Relaxed crystal structures

Cs3Sb2Cl9 (P321), relaxed in PBE:
{"group": "P321", "cell": {"a": 7.855, "c": 9.495}, "sites": [["Cs", "1a", 0, 0, 0], ["Cs", "2d", "1/3", "2/3", 0.3332], ["Sb", "2d", "1/3", "2/3", 0.8197], ["Cl", "3e", 0.475, 0, 0], ["Cl", "6g", 0.1646, 0.8057, 0.671]]}

CsSbO2 (C2/c), relaxed in PBE:
{"group": "C2/c", "cell": {"a": 8.276, "b": 10.362, "c": 5.682, "beta": 122.72}, "sites": [["Cs", "4e", 0, 0.6473, 0.25], ["Sb", "4e", 0, 0.0762, 0.25], ["O", "8f", 0.1731, 0.9586, 0.2064]]}

Sb3O4Cl (P2/c), relaxed in PBE:
{"group": "P2/c", "cell": {"a": 9.695, "b": 5.54, "c": 5.752, "beta": 94.95}, "sites": [["Sb", "2e", 0, 0.1713, 0.25], ["Sb", "4g", 0.2926, 0.6941, 0.1963], ["O", "4g", 0.1202, 0.9159, 0.1007], ["O", "4g", 0.2022, 0.4749, 0.9502], ["Cl", "2f", 0.5, 0.2883, 0.25]]}

CsTl4Cl5 (P4/m), relaxed in PBE:
{"group": "P4/m", "cell": {"a": 8.921, "c": 3.974}, "sites": [["Cs", "1a", 0, 0, 0], ["Tl", "4j", 0.4257, 0.2007, 0], ["Cl", "1d", 0.5, 0.5, 0.5], ["Cl", "4k", 0.1029, 0.3142, 0.5]]}

Cs4Au3Cl (Im-3m), relaxed in PBE:
{"group": "Im-3m", "cell": {"a": 8.673}, "sites": [["Cs", "8c", 0.25, 0.25, 0.25], ["Au", "6b", 0, 0.5, 0.5], ["Cl", "2a", 0, 0, 0]]}

CsTl4Cl5 (Cmcm), relaxed in PBE:
{"group": "Cmcm", "cell": {"a": 4.459, "b": 13.264, "c": 24.184}, "sites": [["Cs", "4c", 0, 0.3931, 0.25], ["Tl", "8f", 0, 0.6344, 0.1462], ["Tl", "8f", 0, 0.3766, 0.0468], ["Cl", "4c", 0, 0.1253, 0.25], ["Cl", "8f", 0, 0.8563, 0.1415], ["Cl", "8f", 0, 0.1499, 0.0508]]}

CsHgCl3 (P3221), relaxed in PBE:
{"group": "P3_221", "cell": {"a": 8.04, "c": 9.506}, "sites": [["Cs", "3a", 0.3294, 0, "2/3"], ["Hg", "3b", 0.3208, 0, "1/6"], ["Cl", "3a", 0.794, 0, "2/3"], ["Cl", "6c", 0.2497, 0.4999, 0.6654]]}

CsHg4Cl5 (I4/mmm), relaxed in PBE:
{"group": "I4/mmm", "cell": {"a": 4.728, "c": 28.949}, "sites": [["Cs", "2b", 0, 0, 0.5], ["Hg", "4e", 0, 0, 0.1047], ["Hg", "4e", 0, 0, 0.1958], ["Cl", "2a", 0, 0, 0], ["Cl", "4e", 0, 0, 0.2792], ["Cl", "4e", 0, 0, 0.3915]]}

CsTl4Cl5 (I4/m), relaxed in PBE:
{"group": "I4/m", "cell": {"a": 10.488, "c": 6.672}, "sites": [["Cs", "2a", 0, 0, 0], ["Tl", "8h", 0.1976, 0.4006, 0], ["Cl", "2b", 0, 0, 0.5], ["Cl", "8h", 0.3152, 0.1014, 0]]}

CsTl4Cl5 (Cmmm), relaxed in PBE:
{"group": "Cmmm", "cell": {"a": 5.074, "b": 31.38, "c": 4.306}, "sites": [["Cs", "2a", 0, 0, 0], ["Cl", "2c", 0.5, 0, 0.5], ["Tl", "4i", 0, 0.3982, 0], ["Cl", "4j", 0, 0.107, 0.5], ["Tl", "4j", 0, 0.2029, 0.5], ["Cl", "4i", 0, 0.3025, 0]]}
